Relaxed point defects in Rh6B2Sn5 (P-62m)

Each is one defect in a periodic cell, named by the atoms that it adds and removes. Nearby atoms may have rearranged, and its site needn't be the most stable one. Unless it was free, the lattice is the bulk crystal's, which may come from another functional.

One interstitial H atom (B2HRh6Sn5), relaxed in r2SCAN with the lattice free:
14
Lattice="-0.0001 0 5.595 3.3989 5.7405 0.0001 -3.3645 5.7205 0" pbc="T T T"
Sn -1.916 3.461 0.008
B -3.222 5.806 0.008
Sn 0.795 5.782 0.008
Sn -1.895 8.126 0.008
Rh -0.738 1.489 1.416
Rh -1.553 5.813 1.413
Rh -0.641 10.086 1.405
Sn -0.314 3.813 2.806
H 1.677 4.083 2.806
B -3.205 5.804 2.806
Sn 0.14 7.633 2.806
Rh -0.738 1.489 4.196
Rh -1.553 5.813 4.198
Rh -0.641 10.086 4.206
